Relaxed structures: Sr3Cu2O5

In Sr3Cu2O5, a fraction x of the Cu atoms was replaced by Zn. Every composition used one cell of 10 atoms with 2 of these sites, and the atoms and the lattice relaxed.

Sr3Cu2O5 (Immm), relaxed in HISS (our DFT code):
{"group": "Immm", "cell": {"a": 3.462, "b": 3.914, "c": 20.363}, "sites": [["Cu", "4i", 0, 0, 0.4047], ["O", "2c", 0, 0, 0.5], ["O", "4i", 0, 0, 0.3094], ["O", "4j", 0, 0.5, 0.405], ["Sr", "2a", 0, 0, 0], ["Sr", "4i", 0, 0, 0.1861]]}

Sr3Cu2O5 (Immm), relaxed in HSE06 (our DFT code):
{"group": "Immm", "cell": {"a": 3.479, "b": 3.931, "c": 20.43}, "sites": [["Cu", "4i", 0, 0, 0.4045], ["O", "2c", 0, 0, 0.5], ["O", "4i", 0, 0, 0.3091], ["O", "4j", 0, 0.5, 0.4048], ["Sr", "2a", 0, 0, 0], ["Sr", "4i", 0, 0, 0.186]]}

Sr3Cu2O5 (Immm), relaxed in vdW-DF2 (SIESTA):
{"group": "Immm", "cell": {"a": 3.549, "b": 4.049, "c": 21.188}, "sites": [["Cu", "4i", 0, 0, 0.4036], ["O", "2c", 0, 0, 0.5], ["O", "4i", 0, 0, 0.3072], ["O", "4j", 0, 0.5, 0.4042], ["Sr", "2a", 0, 0, 0], ["Sr", "4i", 0, 0, 0.1864]]}

Sr3ZnCuO5 (Imm2), relaxed in PBEsol (our DFT code):
{"group": "Imm2", "cell": {"a": 3.441, "b": 3.941, "c": 20.559}, "sites": [["Cu", "2a", 0, 0, 0.4033], ["O", "2a", 0, 0, 0.3092], ["O", "2a", 0, 0, 0.4972], ["O", "2a", 0, 0, 0.6939], ["O", "2b", 0, 0.5, 0.4041], ["O", "2b", 0, 0.5, 0.5948], ["Sr", "2a", 0, 0, 0.1894], ["Sr", "2a", 0, 0, 0.8153], ["Sr", "2a", 0, 0, 0.9965], ["Zn", "2a", 0, 0, 0.5963]]}

Sr3ZnCuO5 (Imm2), relaxed in HSE06 (our DFT code):
{"group": "Imm2", "cell": {"a": 3.463, "b": 3.968, "c": 20.717}, "sites": [["Cu", "2a", 0, 0, 0.4034], ["O", "2a", 0, 0, 0.3098], ["O", "2a", 0, 0, 0.4969], ["O", "2a", 0, 0, 0.6936], ["O", "2b", 0, 0.5, 0.404], ["O", "2b", 0, 0.5, 0.5947], ["Sr", "2a", 0, 0, 0.1897], ["Sr", "2a", 0, 0, 0.8152], ["Sr", "2a", 0, 0, 0.9965], ["Zn", "2a", 0, 0, 0.5963]]}

Sr3ZnCuO5 (Imm2), relaxed in vdW-DF2 (SIESTA):
{"group": "Imm2", "cell": {"a": 3.534, "b": 4.084, "c": 21.395}, "sites": [["Cu", "2a", 0, 0, 0.403], ["O", "2a", 0, 0, 0.3076], ["O", "2a", 0, 0, 0.4981], ["O", "2a", 0, 0, 0.6942], ["O", "2b", 0, 0.5, 0.4039], ["O", "2b", 0, 0.5, 0.595], ["Sr", "2a", 0, 0, 0.1896], ["Sr", "2a", 0, 0, 0.8146], ["Sr", "2a", 0, 0, 0.9969], ["Zn", "2a", 0, 0, 0.597]]}

Sr3Zn2O5 (Immm), unstable to distortion according to a learned potential, relaxed in PBEsol (our DFT code):
{"group": "Immm", "cell": {"a": 3.415, "b": 3.994, "c": 20.855}, "sites": [["O", "2c", 0, 0, 0.5], ["O", "4i", 0, 0, 0.3067], ["O", "4j", 0, 0.5, 0.4037], ["Sr", "2a", 0, 0, 0], ["Sr", "4i", 0, 0, 0.188], ["Zn", "4i", 0, 0, 0.403]]}

Sr3Zn2O5 (Immm), unstable to distortion according to a learned potential, relaxed in HISS (our DFT code):
{"group": "Immm", "cell": {"a": 3.428, "b": 3.981, "c": 20.952}, "sites": [["O", "2c", 0, 0, 0.5], ["O", "4i", 0, 0, 0.3075], ["O", "4j", 0, 0.5, 0.404], ["Sr", "2a", 0, 0, 0], ["Sr", "4i", 0, 0, 0.1885], ["Zn", "4i", 0, 0, 0.4034]]}

Sr3Zn2O5 (Immm), unstable to distortion according to a learned potential, relaxed in HSE06 (our DFT code):
{"group": "Immm", "cell": {"a": 3.445, "b": 4.006, "c": 21.02}, "sites": [["O", "2c", 0, 0, 0.5], ["O", "4i", 0, 0, 0.3071], ["O", "4j", 0, 0.5, 0.4039], ["Sr", "2a", 0, 0, 0], ["Sr", "4i", 0, 0, 0.1883], ["Zn", "4i", 0, 0, 0.4032]]}

Sr3Zn2O5 (Immm), unstable to distortion according to a learned potential, relaxed in vdW-DF2 (SIESTA):
{"group": "Immm", "cell": {"a": 3.517, "b": 4.113, "c": 21.673}, "sites": [["O", "2c", 0, 0, 0.5], ["O", "4i", 0, 0, 0.306], ["O", "4j", 0, 0.5, 0.4036], ["Sr", "2a", 0, 0, 0], ["Sr", "4i", 0, 0, 0.1886], ["Zn", "4i", 0, 0, 0.4027]]}
